Relaxed structures from a DFT study of O on N's site in a stack of amorphous Ta2O5 between TiN(001) electrodes with 5.2 more O per nm²

They can include metastable forms and reference structures, such as a clean host or a free molecule. Learned potentials proposed many of the starting structures, and made any amorphous part.

A periodic cell (N64O113Ta40Ti65), relaxed in r2SCAN:
282
Lattice="10.79 0 0 0 10.79 0 -1.1909 1.031 29.9205" pbc="T T T"
Ti 9.648 1.358 0.047
Ti 10.458 7.917 0.02
Ti 7.139 2.923 0.089
Ti 0.603 3.79 0.104
Ti 6.357 7.164 0.094
Ti 1.317 10.443 0.114
N 2.623 4.218 0.228
N 7.578 0.885 0.301
N 0.978 1.736 0.297
N 5.072 2.537 0.267
N 9.237 3.355 0.308
N 6.78 5.018 0.293
N 0.104 5.892 0.259
N 4.237 6.744 0.262
N 8.414 7.522 0.251
N 1.803 8.394 0.29
N 5.951 9.225 0.281
N 10.075 10.025 0.302
N 3.419 0.107 0.399
Ti 5.537 0.488 0.388
N 5.512 0.49 2.34
N 9.669 1.316 2.339
N 7.166 2.971 2.313
N 0.541 3.813 2.298
Ti 2.609 4.215 2.31
N 4.679 4.639 2.31
Ti 6.781 5.048 2.324
N 8.834 5.462 2.318
Ti 0.099 5.894 2.318
N 2.191 6.294 2.315
Ti 4.257 6.706 2.307
N 6.341 7.117 2.297
Ti 8.416 7.508 2.333
N 10.49 7.949 2.304
Ti 1.802 8.371 2.338
N 3.854 8.796 2.345
N 8.003 9.611 2.325
N 1.355 10.443 2.316
Ti 3.402 10.867 2.331
Ti 7.61 0.909 2.382
Ti 0.976 1.731 2.363
N 3.023 2.15 2.396
Ti 5.048 2.594 2.373
Ti 9.255 3.421 2.351
Ti 5.92 9.172 2.378
Ti 10.084 10.006 2.35
Ti 5.607 0.488 4.415
N 2.61 4.234 4.438
N 0.11 5.876 4.44
N 4.271 6.698 4.447
Ti 6.341 7.131 4.44
N 1.78 8.373 4.442
Ti 1.267 10.435 4.447
N 7.603 0.904 4.495
Ti 9.635 1.324 4.466
N 0.95 1.727 4.462
Ti 3.023 2.24 4.54
N 5.099 2.562 4.48
Ti 7.167 2.979 4.474
N 9.241 3.396 4.469
Ti 0.528 3.809 4.453
Ti 4.688 4.668 4.464
N 6.758 5.055 4.478
Ti 8.823 5.461 4.458
Ti 2.193 6.274 4.478
N 8.417 7.536 4.459
Ti 10.493 7.947 4.473
Ti 3.86 8.685 4.487
N 5.926 9.2 4.471
Ti 8.029 9.617 4.465
N 10.063 10.031 4.463
O 3.436 10.858 4.487
Ti 0.059 5.883 6.547
Ti 1.78 8.403 6.532
N 5.52 0.49 6.588
Ti 7.595 0.914 6.612
N 9.656 1.323 6.627
Ti 0.933 1.701 6.564
N 3.032 2.143 6.641
Ti 5.129 2.572 6.599
Ti 9.232 3.422 6.6
N 0.529 3.81 6.589
Ti 2.614 4.209 6.56
N 4.694 4.629 6.619
Ti 6.78 5.061 6.63
N 8.82 5.472 6.607
N 2.189 6.293 6.595
Ti 4.322 6.685 6.561
N 6.341 7.119 6.605
Ti 8.373 7.509 6.601
N 10.476 7.959 6.597
N 3.856 8.781 6.59
Ti 5.937 9.208 6.586
N 8.002 9.621 6.618
Ti 10.068 10.039 6.571
N 1.367 10.447 6.59
N 7.179 2.985 6.651
Ti 3.446 10.868 6.652
N 0.966 1.718 8.617
Ti 3.022 2.162 8.649
N 9.267 3.429 8.631
N 2.611 4.213 8.594
N 0.097 5.886 8.611
N 8.392 7.534 8.648
N 1.758 8.356 8.577
N 5.921 9.199 8.596
N 3.443 10.867 8.618
N 7.599 0.908 8.707
N 5.123 2.55 8.69
N 6.754 5.078 8.739
Ti 2.188 6.268 8.741
N 4.266 6.68 8.656
Ti -0.257 7.969 8.723
Ti 3.822 8.708 8.724
N 10.074 10.061 8.665
Ti 0.527 3.834 8.786
Ti 7.214 3.01 8.926
Ti 1.327 10.451 8.933
Ti 5.543 0.473 8.987
Ti 9.702 1.325 8.981
Ti 4.632 4.599 9.032
Ti 6.292 7.143 9.047
Ti 8.011 9.617 8.963
Ti 8.848 5.543 9.129
O 3.641 8.835 10.536
O 0.622 3.748 10.574
O 2.167 6.142 10.643
O -0.299 7.988 10.571
O 7.535 3.148 10.733
O 7.772 9.515 10.745
O 1.614 10.458 10.689
O 5.255 11.017 10.716
O 10.023 1.495 10.793
O 4.276 4.288 10.785
O 6.167 7.462 10.798
O 9 5.828 10.897
O 3.212 1.723 11.177
Ta 3.445 10.459 11.422
Ta 0.207 2.577 12.026
Ta 9.856 7.229 12.096
Ta 6.688 8.79 12.195
Ta 3.929 3.087 12.321
Ta 2.19 5.69 12.39
O 5.748 2.755 12.483
Ta 7.546 3.463 12.593
O 9.565 3.48 12.73
O 1.963 3.695 12.671
O 4.766 9.514 12.682
O 8.162 7.758 12.84
O 0.372 6.039 12.853
O 2.902 7.268 13.021
O -0.093 8.747 12.988
O 0.798 1.126 13.131
O 6.951 5.124 13.202
O 2.558 10.039 13.186
O 7.077 10.367 13.227
O 4.067 4.974 13.314
O 5.63 7.561 13.617
O 3.808 2.023 14.03
O 7.752 2.235 14.021
Ta 0.633 10.154 13.956
Ta 3.774 8.588 14.128
O 9.531 10.753 14.131
Ta 5.567 5.775 14.457
Ta 7.86 11.262 14.708
O 1.711 8.511 14.924
O 5.618 3.962 15.336
O 4.184 6.888 15.438
O 4.245 9.763 15.549
O 6.008 1.039 15.725
Ta 4.566 2.429 15.663
O 7.027 6.311 15.779
O 9.719 7.923 15.774
O 7.233 9.662 15.771
O 0.535 10.477 15.86
O 3.087 3.519 16.18
O 0.979 5.81 16.212
Ta 0.825 7.643 16.449
O 8.88 1.054 16.503
Ta 7.97 8.048 16.487
O 0.571 2.703 16.598
Ta 0.087 1.034 17.133
Ta 5.375 10.296 17.061
O 5.736 8.377 17.225
O 4.165 1.332 17.339
Ta 1.758 4.293 17.293
O 2.523 8.005 17.319
O 7.618 3.305 17.464
O 5.299 5.434 17.504
Ta 4.132 7.001 17.532
Ta 7.101 5.116 17.707
O 8.392 6.536 17.85
O 2.886 5.573 18.015
O 8.52 8.979 17.996
O 0.104 7.784 18.25
O 6.731 11.144 18.221
O 1.552 11.257 18.204
Ta 8.067 1.643 18.308
O 4.105 10.073 18.619
O 2.485 2.959 18.748
O 9.865 1.204 18.774
O 0.441 4.394 18.751
Ta 3.114 1.087 19.137
O 4.541 7.517 19.264
Ta 9.338 7.764 19.375
O 7.004 5.111 19.525
O 7.976 2.406 20.06
O 7.387 7.946 20.155
O 4.654 1.297 20.34
Ta 1.184 3.613 20.296
Ta 3.638 8.835 20.321
O 9.197 6.266 20.453
O 2.524 10.412 20.644
O 1.869 1.827 20.748
O 9.638 9.054 20.791
O 2.378 4.81 20.956
O 2.718 7.484 21.15
O 7.068 10.625 21.128
O -0.47 3.425 21.223
Ta 7.208 6.28 21.175
O 5.331 5.975 21.386
O 4.823 9.264 21.632
Ta 8.491 3.07 21.794
Ta 8.069 9.223 21.842
Ta 5.62 0.871 21.968
O 7.916 4.763 22.221
Ta 3.563 5.908 22.168
O 6.676 2.3 22.326
Ta 2.053 11.517 22.437
O 7.444 7.584 22.629
O 3.97 1.436 22.917
O 3.978 4.33 23.141
O 0.396 11.042 23.067
O 1.81 5.942 23.227
O 9.137 2.145 23.307
O 1.793 2.427 23.324
O 8.773 10.097 23.326
O 4.205 7.277 23.392
O 2.833 9.963 23.439
O 5.818 10.406 23.535
Ta 4.439 9.122 23.773
Ta 3.331 2.95 24.351
Ta 9.682 11.472 24.397
Ta 1.383 5.897 24.975
O 0.457 7.621 25.015
O 5.155 3.047 25.276
O 2.437 4.247 25.349
O -0.258 5.042 25.454
O 0.283 1.36 25.562
O 4.604 8.747 25.617
O 3.007 1.46 25.676
O 8.341 1.222 25.758
O 7.863 4.261 25.868
O 9.566 9.988 25.864
O 5.491 5.924 25.973
O 2.655 6.868 26.027
O 1.329 9.831 26.316
Ta 6.08 4.177 26.363
O 9.212 7.205 26.422
Ta -0.072 8.563 26.534
Ta 9.159 5.418 26.732
Ta 4.337 7.191 26.744
Ta 1.667 11.668 26.82
Ta 8.793 11.196 27.413
O 1.888 2.522 28.04
O 0.792 7.619 28.049
O 5.843 3.735 28.131
O 3.697 5.864 28.137
O 7.632 5.997 28.064
O 7.081 10.708 28.11
O -0.073 11.464 28.135
O 8.55 2.19 28.201
O -0.634 4.83 28.189
O 5.052 8.15 28.2
O 9.365 9.253 28.156
O 2.721 10.546 28.197
Ti 1.853 3.076 29.706
Ti 7.615 6.392 29.773
Ti 1.005 7.403 29.815
Ti 2.685 9.918 29.827
Ti 3.486 5.663 29.871
Ti 6.795 10.659 29.913
